Relaxed surfaces of CuPt3 (Pm-3m)

Miller indices refer to the conventional cell with roughly a = 3.9 Å. A slab's termination, or an adsorbate's site, needn't be the most stable one. Unless it was free, the lattice is the bulk crystal's, which may come from another functional.

A (111) slab (7 Cu and 21 Pt atoms), relaxed in r2SCAN:
28
Lattice="5.4645 0 0 2.7322 4.7324 0 0 0 27.6052" pbc="T T F"
Pt 1.38 0.797 7.129
Pt 4.084 0.797 7.129
Pt 2.732 3.139 7.129
Cu 5.464 3.155 7.117
Cu 2.732 1.577 9.337
Pt 5.464 1.579 9.359
Pt 4.1 3.943 9.359
Pt 6.829 3.943 9.359
Cu 0 0 11.589
Pt 2.732 0.003 11.569
Pt 1.368 2.365 11.569
Pt 4.096 2.365 11.569
Pt 1.366 0.789 13.803
Pt 4.098 0.789 13.803
Pt 2.732 3.155 13.803
Cu 5.464 3.155 13.803
Cu 2.732 1.577 16.016
Pt 5.464 1.575 16.036
Pt 4.096 3.945 16.036
Pt 6.833 3.945 16.036
Pt 4.1 2.367 18.246
Pt 6.829 2.367 18.246
Pt 5.464 4.73 18.246
Cu 0 0 18.268
Pt 1.352 0.781 20.476
Pt 4.112 0.781 20.476
Pt 2.732 3.171 20.476
Cu 5.464 3.155 20.488

A (211) slab (14 Cu and 42 Pt atoms), relaxed in r2SCAN:
56
Lattice="5.4645 0 0 0 13.3852 0 0 0 25.2622" pbc="T T F"
Pt 0 11.312 7.298
Cu 2.732 11.334 7.387
Pt 1.369 0.125 7.964
Pt 4.096 0.125 7.964
Pt 1.361 6.805 8.035
Pt 4.103 6.805 8.035
Cu 0 2.297 8.64
Pt 2.732 2.27 8.641
Cu 0 8.991 8.614
Pt 2.732 8.971 8.675
Pt 1.36 4.483 9.358
Pt 4.105 4.483 9.358
Pt 1.361 11.139 9.592
Pt 4.104 11.139 9.592
Pt 0 0.01 10.323
Cu 2.732 0.011 10.281
Pt 0 6.685 10.314
Cu 2.732 6.688 10.288
Pt 1.365 2.258 10.998
Pt 4.099 2.258 10.998
Pt 1.362 8.918 11.106
Pt 4.103 8.918 11.106
Cu 0 4.464 11.77
Pt 2.732 4.469 11.791
Cu 0 11.15 11.922
Pt 2.732 11.13 11.922
Pt 1.366 0 12.631
Pt 4.098 0 12.631
Pt 1.366 6.693 12.631
Pt 4.098 6.693 12.631
Cu 2.732 2.235 13.341
Pt 0 2.256 13.341
Pt 0 8.916 13.471
Cu 2.732 8.921 13.492
Pt 1.371 4.468 14.156
Pt 4.094 4.468 14.156
Pt 1.367 11.127 14.264
Pt 4.098 11.127 14.264
Pt 2.732 6.7 14.948
Pt 2.732 13.376 14.939
Cu 0 6.697 14.975
Cu 0 13.374 14.981
Pt 1.372 2.246 15.67
Pt 4.093 2.246 15.67
Pt 1.372 8.902 15.904
Pt 4.092 8.902 15.904
Pt 0 4.415 16.587
Cu 2.732 4.394 16.648
Pt 0 11.115 16.622
Cu 2.732 11.088 16.622
Pt 1.371 6.58 17.227
Pt 4.093 6.58 17.227
Pt 1.364 13.26 17.298
Pt 4.101 13.26 17.298
Cu 0 2.051 17.875
Pt 2.732 2.073 17.965

A (221) slab (8 Cu and 24 Pt atoms), relaxed in r2SCAN with the first 12 atoms held:
32
Lattice="5.4645 0 0 2.7322 8.1967 0 0 0 23.8799" pbc="T T F"
Pt 1.366 4.098 10.33
Pt 4.098 4.098 10.33
Pt 2.732 1.821 10.974
Cu 5.464 1.821 10.974
Pt 4.098 7.741 11.618
Pt 6.831 7.741 11.618
Pt 2.732 5.464 12.262
Cu 5.464 5.464 12.262
Pt 1.366 3.188 12.906
Pt 4.098 3.188 12.906
Cu 2.732 0.911 13.55
Pt 5.464 0.911 13.55
Pt 2.732 7.198 7.266
Cu 5.464 7.177 7.291
Pt 4.082 4.975 7.789
Pt 6.847 4.975 7.789
Cu 2.732 2.742 8.37
Pt 5.464 2.753 8.366
Pt 1.366 0.535 8.969
Pt 4.099 0.535 8.969
Cu 2.732 6.401 9.723
Pt 5.464 6.406 9.745
Pt 4.104 6.818 14.126
Pt 6.825 6.818 14.126
Cu 2.732 4.473 14.929
Pt 5.464 4.485 14.905
Pt 1.381 2.241 15.489
Pt 4.083 2.241 15.489
Pt 2.732 0.068 16.095
Cu 5.464 0.073 16.125
Pt 4.064 6.044 16.619
Pt 6.865 6.044 16.619

A (100) slab (4 Cu and 12 Pt atoms), relaxed in r2SCAN with the first 8 atoms held:
16
Lattice="3.864 0 0 0 3.864 0 0 0 27.7439" pbc="T T F"
Cu 0 0 10.974
Pt 1.932 1.932 10.974
Pt 1.932 0 12.906
Pt 0 1.932 12.906
Cu 0 0 14.838
Pt 1.932 1.932 14.838
Pt 1.932 0 16.77
Pt 0 1.932 16.77
Cu 0 0 7.176
Pt 1.932 1.932 7.157
Pt 1.932 0 9.05
Pt 0 1.932 9.05
Cu 0 0 18.7
Pt 1.932 1.932 18.684
Pt 1.932 0 20.569
Pt 0 1.932 20.569

A (221) slab (16 Cu and 48 Pt atoms), relaxed in r2SCAN:
64
Lattice="5.4645 0 0 0 16.3934 0 0 0 24.5239" pbc="T T F"
Pt 0 15.334 7.278
Cu 2.732 15.303 7.317
Pt 1.397 4.881 7.869
Pt 4.067 4.881 7.869
Pt 1.343 13.128 7.866
Pt 4.121 13.128 7.866
Pt 0 2.661 8.381
Cu 2.732 2.662 8.379
Cu 0 10.918 8.449
Pt 2.732 10.934 8.455
Pt 1.368 0.475 8.975
Pt 4.097 0.475 8.975
Pt 1.378 8.727 9.032
Pt 4.086 8.727 9.032
Cu 2.732 6.471 9.523
Pt 0 6.441 9.581
Cu 0 14.583 9.771
Pt 2.732 14.584 9.796
Pt 1.359 4.086 10.36
Pt 4.106 4.086 10.36
Pt 1.368 12.301 10.44
Pt 4.096 12.301 10.44
Cu 0 1.787 10.948
Pt 2.732 1.794 10.957
Pt 0 10.037 11.031
Cu 2.732 10.028 10.981
Pt 1.367 7.739 11.556
Pt 4.098 7.739 11.556
Pt 1.364 15.951 11.653
Pt 4.101 15.951 11.653
Cu 0 5.474 12.185
Pt 2.732 5.466 12.198
Pt 0 13.659 12.326
Cu 2.732 13.652 12.339
Pt 1.369 3.175 12.871
Pt 4.096 3.175 12.871
Pt 1.365 11.387 12.968
Pt 4.099 11.387 12.968
Cu 0 9.098 13.543
Pt 2.732 9.089 13.493
Pt 0 0.938 13.567
Cu 2.732 0.945 13.576
Pt 1.364 6.824 14.084
Pt 4.1 6.824 14.084
Pt 1.373 15.04 14.164
Pt 4.091 15.04 14.164
Pt 0 4.541 14.728
Cu 2.732 4.543 14.753
Pt 2.732 12.685 14.943
Cu 0 12.655 15.001
Pt 1.365 2.257 15.549
Pt 4.1 2.257 15.549
Pt 1.354 10.399 15.492
Pt 4.111 10.399 15.492
Cu 0 0.071 16.145
Pt 2.732 0.071 16.143
Pt 0 8.192 16.069
Cu 2.732 8.208 16.075
Pt 1.389 5.997 16.658
Pt 4.075 5.997 16.658
Pt 1.335 14.245 16.655
Pt 4.129 14.245 16.655
Cu 0 3.822 17.207
Pt 2.732 3.792 17.246

A (211) slab (7 Cu and 21 Pt atoms), relaxed in r2SCAN with the first 12 atoms held:
28
Lattice="5.4645 0 0 0 6.6926 0 0 0 24.4735" pbc="T T F"
Pt 0 0 10.265
Cu 2.732 0 10.265
Pt 1.366 2.231 11.054
Pt 4.098 2.231 11.054
Cu 0 4.462 11.842
Pt 2.732 4.462 11.842
Pt 1.366 0 12.631
Pt 4.098 0 12.631
Pt 0 2.231 13.42
Cu 2.732 2.231 13.42
Pt 1.366 4.462 14.209
Pt 4.098 4.462 14.209
Pt 0 4.593 7.233
Cu 2.732 4.599 7.324
Pt 1.376 0.088 7.916
Pt 4.089 0.088 7.916
Pt 2.732 2.231 8.603
Cu 0 2.261 8.564
Pt 1.361 4.429 9.527
Pt 4.104 4.429 9.527
Pt 2.732 0.044 14.932
Cu 0 0.035 14.958
Pt 1.372 2.241 15.865
Pt 4.092 2.241 15.865
Pt 0 4.432 16.56
Cu 2.732 4.414 16.568
Pt 1.372 6.591 17.203
Pt 4.092 6.591 17.203

A (311) slab (9 Cu and 27 Pt atoms), relaxed in r2SCAN with the first 16 atoms held:
36
Lattice="5.4645 0 0 2.7322 9.0618 0 0 0 24.7053" pbc="T T F"
Pt 1.366 3.707 10.605
Pt 4.098 3.707 10.605
Pt 2.732 8.238 10.605
Cu 5.464 8.238 10.605
Pt 1.366 1.236 11.77
Pt 4.098 1.236 11.77
Cu 2.732 5.767 11.77
Pt 5.464 5.767 11.77
Pt 2.732 3.295 12.935
Cu 5.464 3.295 12.935
Pt 4.098 7.826 12.935
Pt 6.831 7.826 12.935
Cu 2.732 0.824 14.1
Pt 5.464 0.824 14.1
Pt 4.098 5.355 14.1
Pt 6.831 5.355 14.1
Pt 2.732 6.671 7.277
Cu 5.464 6.695 7.356
Cu 2.732 4.169 8.333
Pt 5.464 4.169 8.304
Pt 4.109 8.745 8.301
Pt 6.82 8.745 8.301
Cu 5.464 1.707 9.324
Pt 2.732 1.686 9.35
Pt 4.094 6.177 9.509
Pt 6.835 6.177 9.509
Cu 2.732 7.407 15.216
Pt 5.464 7.415 15.189
Pt 1.359 2.852 15.36
Pt 4.106 2.852 15.36
Pt 1.359 0.375 16.361
Pt 4.105 0.375 16.361
Pt 2.732 4.906 16.413
Cu 5.464 4.893 16.412
Pt 4.101 6.944 17.423
Pt 6.828 6.944 17.423

A (310) slab (18 Cu and 54 Pt atoms), relaxed in r2SCAN:
72
Lattice="7.7279 0 0 0 12.2189 0 0 0 25.2171" pbc="T T F"
Pt 0 10.964 7.333
Cu 0 4.88 7.415
Pt 1.861 3.049 7.833
Pt 5.867 3.049 7.833
Pt 1.899 9.186 7.869
Pt 5.829 9.186 7.869
Cu 0 1.199 8.32
Pt 0 7.345 8.35
Cu 3.864 1.28 8.406
Pt 3.864 7.452 8.36
Pt 1.988 5.563 8.871
Pt 5.74 5.563 8.871
Pt 1.974 11.639 8.908
Pt 5.754 11.639 8.908
Pt 3.864 3.715 9.484
Cu 3.864 9.831 9.512
Cu 0 9.763 9.649
Pt 0 3.637 9.655
Pt 1.94 1.802 10.191
Pt 5.788 1.802 10.191
Pt 1.939 7.909 10.203
Pt 5.789 7.909 10.203
Cu 0 6.088 10.743
Cu 3.864 6.106 10.75
Pt 0 12.197 10.815
Pt 3.864 12.186 10.753
Pt 1.958 4.284 11.371
Pt 5.77 4.284 11.371
Pt 1.936 10.372 11.413
Pt 5.792 10.372 11.413
Cu 0 2.433 12.017
Cu 3.864 2.452 11.966
Pt 0 8.53 12.01
Pt 3.864 8.552 12.016
Pt 1.932 0.611 12.609
Pt 5.796 0.611 12.609
Pt 1.932 6.72 12.609
Pt 5.796 6.72 12.609
Pt 0 4.889 13.201
Pt 3.864 4.911 13.207
Cu 3.864 11.008 13.2
Cu 0 10.989 13.251
Pt 1.928 3.069 13.804
Pt 5.8 3.069 13.804
Pt 1.906 9.157 13.846
Pt 5.822 9.157 13.846
Pt 3.864 1.244 14.402
Pt 0 1.255 14.464
Cu 0 7.334 14.467
Cu 3.864 7.352 14.474
Pt 1.925 5.531 15.014
Pt 5.803 5.531 15.014
Pt 1.924 11.639 15.026
Pt 5.804 11.639 15.026
Cu 3.864 3.677 15.568
Pt 3.864 9.804 15.562
Cu 0 3.61 15.705
Pt 0 9.726 15.733
Pt 1.89 1.802 16.309
Pt 5.838 1.802 16.309
Pt 1.876 7.878 16.347
Pt 5.852 7.878 16.347
Cu 0 12.161 16.811
Cu 3.864 0.023 16.897
Pt 0 5.989 16.857
Pt 3.864 6.096 16.867
Pt 1.965 4.254 17.348
Pt 5.763 4.254 17.348
Pt 2.003 10.391 17.384
Pt 5.725 10.391 17.384
Cu 3.864 8.56 17.803
Pt 3.864 2.477 17.884
